Relaxed structures from a DFT study of Si on In's site at the P core of the 30° Shockley partial in InP (F-43m)

They can include metastable forms and reference structures, such as a clean host or a free molecule. Learned potentials proposed many of the starting structures, and made any amorphous part.

The defect in the dipole's cell (In287P288Si, charge +1), relaxed in r2SCAN:
576
Lattice="22.3452 -20.4671 0.9988 21.172 20.4671 -0.9253 0 0 16.707" pbc="T T T"
P 13.007 9.785 -0.405
In 27.548 7.211 -0.256
P 27.512 9.773 -0.256
In 15.436 10.631 -0.274
In 29.906 10.634 -0.34
P 17.902 6.396 -0.227
P 25.141 6.372 -0.196
In 20.323 7.239 -0.192
P 20.303 9.8 -0.206
In 22.717 10.653 -0.202
P 15.473 13.193 -0.248
P 22.741 13.227 -0.161
In 17.896 14.044 -0.171
In 25.159 14.056 -0.2
In 25.218 3.813 -0.136
P 17.983 16.602 -0.076
In 20.403 17.472 -0.055
In 15.863 0.446 0.032
In 22.94 0.41 0.022
P 13.52 -0.475 0.136
In 27.998 -2.982 0.234
In 13.547 -3.03 0.289
P 30.533 -7.232 0.392
P 32.981 -3.741 0.369
In 11.187 -6.577 0.486
In 32.952 -6.321 0.484
P 11.22 -4.059 0.493
P 8.743 -7.282 0.626
P 4.2 -3.796 0.808
Si 6.357 -3.025 0.759
In 35.421 -2.924 0.85
P 6.389 -0.708 0.864
In 4.08 0.393 0.99
P 42.962 -0.439 1.102
In 40.564 0.428 1.17
P 4.442 2.931 1.242
P 35.62 -0.391 1.283
In 6.866 3.83 1.316
P 6.925 6.38 1.422
In 35.925 3.889 1.52
P 9.988 -0.623 1.624
P 35.967 6.442 1.561
In 9.363 7.202 1.618
P 11.895 2.925 1.718
P 33.519 3.134 1.691
In 31.143 7.291 1.706
P 31.126 9.842 1.735
In 11.798 10.673 1.665
In 14.309 3.832 1.844
P 14.246 6.386 1.764
P 28.761 6.387 1.828
P 16.66 9.79 1.824
In 26.309 10.614 1.839
In 28.826 3.823 1.888
P 21.524 6.377 1.903
In 16.673 7.232 1.851
In 23.935 7.22 1.892
P 23.902 9.781 1.884
In 19.081 10.637 1.88
P 19.107 13.197 1.918
P 26.3 13.179 1.884
In 21.52 14.049 1.935
P 31.266 -0.453 1.979
P 19.183 2.975 1.953
P 26.426 2.967 1.956
In 21.597 3.82 1.967
P 21.629 16.608 2.006
In 24.04 17.487 2.002
P 24.175 -0.445 2.108
In 12.262 0.426 2.146
In 19.347 0.425 2.132
In 26.576 0.411 2.07
P 16.943 -0.427 2.183
P 19.53 -17.48 2.3
In 21.935 -16.616 2.251
P 22.006 -14.061 2.336
In 24.423 -13.217 2.342
In 21.996 -6.396 2.339
P 21.925 -3.84 2.262
In 17.096 -2.98 2.298
In 24.341 -2.997 2.27
In 33.508 0.666 2.335
In 17.198 -13.192 2.4
P 24.447 -10.659 2.372
P 17.2 -10.636 2.429
In 19.609 -9.793 2.377
In 26.868 -9.812 2.417
P 26.859 -7.253 2.385
P 19.581 -7.237 2.359
In 14.754 -6.404 2.448
P 14.695 -3.846 2.406
P 29.235 -3.841 2.356
In 9.931 -3.087 2.438
In 31.656 -2.951 2.393
In 29.281 -6.398 2.46
P 31.731 -10.691 2.562
In 12.375 -9.821 2.569
P 12.356 -7.268 2.614
P 34.169 -7.219 2.6
P 7.446 -3.811 2.598
In 7.506 -6.42 2.682
In 36.603 -6.397 2.828
In 7.832 0.367 2.802
P 36.669 -3.837 2.92
In 39.115 -3.006 3.017
P 2.978 -0.433 3.111
P 39.372 -0.457 3.24
In 0.579 0.441 3.159
In 36.979 0.377 3.353
P 8.127 2.886 3.371
P 37.098 2.963 3.574
In 10.587 3.714 3.746
P 10.582 6.299 3.729
In 34.771 7.271 3.667
In 32.376 3.992 3.808
P 32.34 6.523 3.799
In 13 7.211 3.835
P 13.008 9.785 3.772
In 29.911 10.686 3.821
In 27.555 7.235 3.916
P 27.522 9.796 3.919
In 15.434 10.638 3.902
P 15.464 13.202 3.928
P 15.525 2.969 3.97
P 30.034 2.968 3.964
In 17.954 3.816 4.027
In 25.218 3.82 4.036
P 17.887 6.372 3.951
P 25.151 6.379 3.977
In 20.307 7.218 3.987
P 20.285 9.777 3.97
In 22.697 10.625 3.978
P 22.71 13.187 4.016
In 17.889 14.045 4.008
In 25.114 14.033 3.991
In 30.122 0.386 4.106
P 22.814 2.968 4.063
P 17.974 16.602 4.104
P 25.186 16.596 4.071
In 20.398 17.466 4.111
P 27.732 -0.454 4.197
P 20.579 -0.44 4.206
In 15.662 0.425 4.235
In 22.976 0.415 4.187
P 23.137 -17.475 4.333
In 25.565 -16.64 4.328
In 20.715 -2.992 4.346
In 18.316 -16.626 4.398
P 25.636 -14.08 4.426
In 20.794 -13.208 4.43
P 23.208 -7.247 4.436
In 18.376 -6.395 4.45
P 25.563 -3.851 4.378
P 18.308 -3.84 4.38
In 27.985 -2.997 4.419
P 13.216 -0.434 4.368
P 18.387 -14.063 4.476
In 28.054 -13.215 4.502
P 28.094 -10.654 4.516
P 20.812 -10.648 4.464
In 15.999 -9.798 4.528
In 23.228 -9.805 4.457
P 15.97 -7.244 4.522
In 25.629 -6.406 4.462
P 32.996 -3.729 4.542
In 13.44 -2.986 4.459
P 13.598 -10.651 4.627
In 30.522 -9.798 4.629
P 30.537 -7.226 4.567
In 11.105 -6.354 4.664
In 32.957 -6.313 4.659
P 11 -3.758 4.661
P 8.707 -7.209 4.775
In 6.396 -2.982 4.878
In 35.463 -2.967 5.02
P 6.736 -0.442 4.998
In 4.292 0.439 5.146
In 33.593 0.66 5.134
P 42.89 -0.442 5.29
In 40.495 0.429 5.371
P 4.449 2.983 5.417
P 35.84 -0.468 5.485
In 6.888 3.81 5.459
P 6.938 6.371 5.582
In 35.95 3.899 5.68
P 35.974 6.45 5.745
In 9.367 7.207 5.785
In 11.799 10.677 5.839
P 11.84 2.888 5.925
P 33.562 3.114 5.866
P 14.23 6.36 5.946
In 31.131 7.315 5.899
P 31.112 9.866 5.906
In 14.276 3.798 6.032
In 28.813 3.831 6.029
P 28.754 6.393 5.999
In 16.659 7.217 6.026
P 16.649 9.777 5.998
In 26.305 10.612 6.018
P 19.189 2.971 6.127
P 26.417 2.968 6.13
In 21.602 3.815 6.143
P 21.525 6.371 6.078
In 23.936 7.213 6.066
P 23.899 9.771 6.06
In 19.07 10.624 6.056
P 19.095 13.184 6.092
P 26.297 13.168 6.064
In 21.505 14.041 6.11
P 31.471 -0.381 6.181
P 21.579 16.6 6.194
In 23.98 17.481 6.169
P 16.964 -0.438 6.28
P 24.147 -0.45 6.301
In 19.362 0.421 6.267
In 26.538 0.412 6.271
In 21.925 -16.614 6.428
P 21.919 -3.842 6.449
In 17.08 -2.991 6.449
P 19.517 -17.48 6.474
P 22.002 -14.058 6.511
In 24.419 -13.21 6.512
P 24.451 -10.652 6.544
P 19.577 -7.236 6.544
In 21.992 -6.397 6.521
P 14.676 -3.853 6.524
P 29.264 -3.817 6.529
In 24.335 -3 6.452
In 17.204 -13.186 6.577
P 17.199 -10.631 6.615
In 19.609 -9.792 6.558
In 26.872 -9.801 6.596
P 26.87 -7.241 6.561
In 14.747 -6.408 6.604
In 29.294 -6.38 6.636
In 31.687 -2.906 6.57
In 12.106 0.409 6.564
P 31.733 -10.687 6.735
In 12.366 -9.817 6.703
P 12.344 -7.265 6.696
P 34.167 -7.217 6.776
In 7.516 -6.443 6.91
In 9.913 -3.096 6.917
In 36.601 -6.399 7.016
P 7.512 -3.894 6.97
P 36.662 -3.842 7.124
In 39.103 -2.992 7.201
P 3.008 -0.428 7.192
In 7.689 0.453 7.238
In 0.61 0.44 7.279
P 39.317 -0.44 7.461
In 36.922 0.455 7.605
P 8.093 2.968 7.58
P 9.934 -0.627 7.742
P 37.101 3.011 7.761
In 34.755 7.29 7.843
In 10.565 3.751 7.942
P 10.577 6.326 7.907
P 13.008 9.792 7.949
In 32.36 3.919 7.955
P 32.342 6.479 7.964
In 12.999 7.221 8.011
In 29.899 10.652 8.017
P 15.554 2.976 8.142
P 29.998 3.004 8.129
P 17.894 6.386 8.126
In 27.546 7.213 8.098
P 20.283 9.779 8.147
P 27.51 9.772 8.098
In 15.437 10.633 8.079
P 15.47 13.194 8.106
In 30.179 0.455 8.21
P 22.809 2.962 8.244
In 17.97 3.835 8.197
In 25.217 3.812 8.218
P 25.14 6.369 8.158
In 20.314 7.223 8.162
In 22.694 10.622 8.151
P 22.697 13.18 8.192
In 17.892 14.043 8.183
In 25.098 14.029 8.157
P 25.136 16.585 8.241
P 27.786 -0.436 8.343
P 17.972 16.6 8.278
In 20.39 17.471 8.3
P 20.531 -0.437 8.392
In 15.859 0.444 8.386
In 22.938 0.407 8.376
P 23.14 -17.474 8.502
In 25.558 -16.61 8.502
In 20.689 -2.99 8.522
P 13.52 -0.478 8.492
In 18.331 -16.617 8.581
P 25.635 -14.057 8.599
In 20.801 -13.205 8.609
P 20.82 -10.647 8.639
In 23.235 -9.803 8.633
P 23.217 -7.245 8.61
In 18.355 -6.389 8.628
In 25.637 -6.399 8.638
P 18.274 -3.832 8.557
P 25.578 -3.842 8.552
In 13.535 -3.033 8.649
In 27.999 -2.981 8.587
P 18.394 -14.057 8.653
In 28.065 -13.225 8.667
P 28.097 -10.661 8.69
In 15.978 -9.79 8.706
P 15.942 -7.231 8.701
P 30.535 -7.228 8.745
P 32.987 -3.739 8.722
P 13.564 -10.617 8.803
In 30.522 -9.801 8.804
In 11.168 -6.564 8.842
In 32.956 -6.319 8.837
P 11.207 -4.047 8.852
P 8.725 -7.268 8.981
In 6.346 -3.003 9.102
In 35.43 -2.925 9.203
P 6.394 -0.441 9.228
In 4.061 0.475 9.349
P 42.967 -0.439 9.455
In 40.57 0.427 9.522
P 35.624 -0.392 9.635
P 4.409 3.005 9.6
In 6.86 3.837 9.661
P 6.927 6.389 9.776
In 35.926 3.889 9.872
P 35.967 6.442 9.911
P 9.979 -0.636 9.984
P 33.52 3.135 10.041
In 9.364 7.211 9.971
In 11.8 10.677 10.019
P 11.894 2.926 10.07
P 14.246 6.386 10.117
In 31.137 7.305 10.063
P 31.115 9.86 10.1
In 14.306 3.831 10.198
In 28.825 3.825 10.242
P 28.76 6.389 10.181
In 16.672 7.23 10.205
In 23.934 7.216 10.246
P 16.655 9.787 10.178
P 23.901 9.774 10.236
In 19.074 10.632 10.234
In 26.307 10.618 10.191
P 26.304 13.176 10.226
P 31.267 -0.453 10.331
P 19.181 2.972 10.307
P 26.426 2.967 10.311
In 21.596 3.816 10.322
P 21.523 6.372 10.257
P 19.093 13.19 10.275
In 21.504 14.043 10.287
In 23.976 17.471 10.348
In 26.576 0.412 10.424
P 21.574 16.601 10.386
P 16.943 -0.428 10.536
P 24.174 -0.446 10.462
In 12.247 0.419 10.492
In 19.346 0.423 10.486
In 21.934 -16.616 10.604
P 21.923 -3.842 10.613
In 24.34 -2.997 10.622
P 19.531 -17.481 10.652
P 22.008 -14.06 10.689
In 24.423 -13.209 10.695
P 24.448 -10.652 10.725
In 19.61 -9.794 10.728
P 26.861 -7.253 10.739
P 19.58 -7.238 10.709
In 21.995 -6.398 10.691
P 29.237 -3.84 10.709
In 17.085 -2.982 10.655
In 31.659 -2.95 10.745
In 33.51 0.666 10.684
In 17.199 -13.191 10.751
P 17.199 -10.636 10.779
In 26.871 -9.812 10.772
In 14.742 -6.4 10.805
In 29.283 -6.397 10.814
P 14.681 -3.843 10.772
In 9.948 -3.097 10.84
P 31.732 -10.683 10.916
In 12.366 -9.81 10.926
P 12.341 -7.256 10.973
P 34.17 -7.215 10.955
In 7.523 -6.425 11.081
In 7.838 0.437 11.146
In 36.605 -6.394 11.184
P 7.544 -3.872 11.175
P 36.674 -3.836 11.278
In 39.123 -3.007 11.381
P 2.975 -0.44 11.453
In 0.585 0.439 11.516
P 39.376 -0.457 11.594
In 36.982 0.376 11.705
P 8.137 2.928 11.735
P 37.099 2.962 11.925
In 34.772 7.27 12.018
In 10.595 3.732 12.096
P 10.588 6.313 12.082
P 32.341 6.522 12.148
P 13.011 9.791 12.127
In 32.377 3.99 12.158
In 13.005 7.219 12.187
In 29.911 10.691 12.204
P 15.524 2.971 12.324
P 30.035 2.968 12.316
P 17.887 6.374 12.306
P 25.151 6.38 12.333
In 20.307 7.219 12.34
In 27.556 7.235 12.271
P 20.286 9.778 12.324
P 27.522 9.797 12.272
In 15.437 10.642 12.258
In 22.698 10.626 12.326
P 15.465 13.205 12.286
In 25.115 14.035 12.319
P 22.814 2.968 12.417
In 17.954 3.817 12.38
In 25.218 3.82 12.391
P 22.711 13.188 12.365
In 17.89 14.046 12.368
P 25.189 16.597 12.408
P 27.732 -0.454 12.55
In 22.976 0.415 12.541
In 30.123 0.386 12.458
P 17.976 16.603 12.478
In 20.401 17.465 12.5
P 20.58 -0.44 12.559
In 15.664 0.426 12.587
P 23.131 -17.473 12.69
In 25.547 -16.606 12.691
P 25.564 -3.851 12.73
P 18.311 -3.841 12.731
In 20.717 -2.993 12.697
P 13.22 -0.434 12.715
In 18.318 -16.627 12.751
P 18.389 -14.063 12.827
P 25.632 -14.055 12.789
In 20.797 -13.208 12.784
P 20.813 -10.649 12.816
In 23.23 -9.806 12.813
P 23.209 -7.248 12.789
In 18.377 -6.395 12.801
In 25.63 -6.407 12.815
In 13.446 -2.984 12.846
In 27.985 -2.997 12.771
In 28.059 -13.218 12.861
P 28.097 -10.655 12.874
In 16.001 -9.799 12.88
P 15.971 -7.246 12.871
P 30.538 -7.225 12.922
P 32.996 -3.729 12.897
P 13.599 -10.652 12.975
In 30.522 -9.797 12.985
In 11.102 -6.348 13.038
In 32.957 -6.312 13.014
P 11.006 -3.754 13.076
P 8.705 -7.203 13.189
In 6.401 -2.979 13.315
P 6.734 -0.438 13.343
In 35.463 -2.967 13.375
In 4.29 0.439 13.478
In 33.595 0.658 13.484
P 42.889 -0.441 13.649
In 40.494 0.429 13.728
P 35.841 -0.468 13.838
P 4.444 2.982 13.76
In 6.885 3.796 13.829
P 6.94 6.359 13.945
In 35.952 3.897 14.031
P 35.976 6.447 14.095
In 9.366 7.204 14.141
P 33.563 3.11 14.216
In 11.798 10.675 14.195
P 11.839 2.896 14.279
P 14.233 6.365 14.299
In 31.136 7.301 14.254
P 31.125 9.849 14.266
In 14.278 3.804 14.388
In 28.814 3.828 14.383
P 21.527 6.376 14.432
P 28.755 6.391 14.353
In 16.663 7.222 14.381
In 23.938 7.218 14.421
P 16.657 9.783 14.352
P 23.902 9.779 14.413
In 19.079 10.632 14.411
In 26.309 10.608 14.37
P 19.11 13.193 14.449
P 26.292 13.172 14.404
P 31.472 -0.381 14.533
P 19.19 2.975 14.48
P 26.417 2.968 14.483
In 21.603 3.819 14.497
In 21.523 14.05 14.462
In 24.051 17.495 14.514
P 16.966 -0.436 14.633
In 19.364 0.424 14.621
In 26.539 0.412 14.625
P 21.641 16.609 14.572
P 24.148 -0.449 14.654
P 19.516 -17.48 14.831
In 21.924 -16.614 14.785
P 21.922 -3.842 14.801
In 17.098 -2.988 14.806
In 24.337 -3 14.804
P 22.001 -14.058 14.868
In 17.206 -13.188 14.928
In 24.418 -13.211 14.881
P 24.45 -10.653 14.905
In 19.611 -9.793 14.91
P 19.58 -7.237 14.895
P 26.869 -7.242 14.915
In 21.994 -6.397 14.874
P 14.701 -3.858 14.887
P 29.262 -3.818 14.883
In 31.685 -2.906 14.922
In 12.125 0.42 14.904
P 17.202 -10.633 14.965
In 26.871 -9.803 14.951
In 14.759 -6.413 14.959
In 29.293 -6.38 14.99
P 31.732 -10.69 15.09
In 12.376 -9.827 15.057
P 12.358 -7.275 15.051
P 34.166 -7.218 15.131
In 7.495 -6.423 15.314
In 9.887 -3.081 15.317
In 36.6 -6.399 15.373
P 36.657 -3.842 15.482
P 3.005 -0.419 15.532
P 7.408 -3.818 15.56
In 39.096 -2.991 15.563
In 0.601 0.443 15.636
In 7.667 0.378 15.592
P 39.312 -0.439 15.817
In 36.917 0.456 15.96
P 8.067 2.902 15.954
P 9.946 -0.612 16.095
P 37.099 3.011 16.116
In 34.759 7.282 16.195
In 10.547 3.723 16.3
In 32.363 3.908 16.307
P 10.568 6.305 16.261
P 32.348 6.466 16.316
In 12.992 7.211 16.365
P 15.558 2.98 16.496
P 29.998 3.002 16.482
In 30.179 0.452 16.564
P 22.811 2.964 16.597
In 17.974 3.842 16.551
P 20.533 -0.435 16.745
P 27.785 -0.437 16.696
P 23.143 -17.475 16.858
In 18.329 -16.617 16.936
In 25.573 -16.641 16.865
P 18.287 -3.833 16.912
P 25.577 -3.842 16.905
In 20.699 -2.988 16.876
P 18.391 -14.056 17.008
P 25.639 -14.082 16.962
In 20.798 -13.204 16.964
In 28.062 -13.231 17.022
P 28.095 -10.666 17.045
P 20.818 -10.647 16.994
In 23.233 -9.802 16.99
P 23.216 -7.245 16.966
In 18.364 -6.39 16.981
In 25.636 -6.399 16.991
In 15.985 -9.795 17.059
P 15.953 -7.237 17.054
P 13.573 -10.626 17.155
In 30.52 -9.805 17.159
